Relaxed point defects in TaUC2 (P63/mmc)

Each is one defect in a periodic cell, named by the atoms that it adds and removes. Nearby atoms may have rearranged, and its site needn't be the most stable one. Unless it was free, the lattice is the bulk crystal's, which may come from another functional.

One C vacancy (C35Ta18U18, net moment 1.6 μB), relaxed in r2SCAN:
71
Lattice="-9.6558 0 0 4.8279 -8.3622 0 0 0 11.3811" pbc="T T T"
Ta -1.628 -8.351 0.013
Ta 1.628 -8.351 0.013
Ta 0 -5.583 0.011
Ta -8.039 -2.783 0.011
Ta -4.828 -2.809 0.013
Ta -1.617 -2.783 0.011
C -1.619 -6.496 1.269
C 1.619 -6.496 1.269
C -6.439 -3.729 1.269
C -3.216 -3.729 1.269
C 0 -3.717 1.283
C -8.059 -0.925 1.269
C -4.828 -0.929 1.278
C -1.597 -0.925 1.269
U 0 -7.429 2.846
U -6.441 -1.861 2.846
U -3.215 -1.861 2.846
U -3.236 -7.423 2.89
U 3.236 -7.423 2.89
U -4.828 -4.666 2.89
U -1.619 -4.651 2.853
U 1.619 -4.651 2.853
U 0 -1.847 2.853
C -1.614 -6.501 4.435
C 1.614 -6.501 4.435
C -6.438 -3.722 4.435
C -3.218 -3.722 4.435
C 0 -3.717 4.432
C -8.052 -0.926 4.435
C -4.828 -0.929 4.429
C -1.604 -0.926 4.435
C -4.828 -6.504 4.468
Ta -3.218 -5.574 5.709
Ta 0 -5.574 5.694
Ta 3.218 -5.574 5.709
Ta -4.828 -2.786 5.693
Ta -1.609 -2.788 5.694
Ta 1.609 -2.788 5.694
Ta -6.436 -0.001 5.693
Ta -3.22 -0.001 5.693
Ta 0 -0.001 5.709
C -3.216 -7.434 6.966
C 0 -7.437 6.952
C 3.216 -7.434 6.966
C -4.828 -4.643 6.966
C -1.611 -4.647 6.966
C 1.611 -4.647 6.966
C -6.433 -1.856 6.952
C -3.222 -1.856 6.952
C 0 -1.856 6.966
U -1.607 -6.515 8.533
U 1.607 -6.515 8.533
U -6.429 -3.709 8.533
U -3.227 -3.709 8.533
U 0 -3.717 8.55
U -8.036 -0.926 8.533
U -1.62 -0.926 8.533
U -4.828 -6.504 8.574
U -4.828 -0.929 8.551
C -3.234 -7.424 10.147
C 0 -7.437 10.129
C 3.234 -7.424 10.147
C -4.828 -4.663 10.147
C -1.618 -4.651 10.137
C 1.618 -4.651 10.137
C -6.434 -1.856 10.129
C -3.222 -1.856 10.129
C 0 -1.848 10.137
Ta -3.139 -5.529 11.342
Ta 3.139 -5.529 11.342
Ta 0 -0.091 11.342
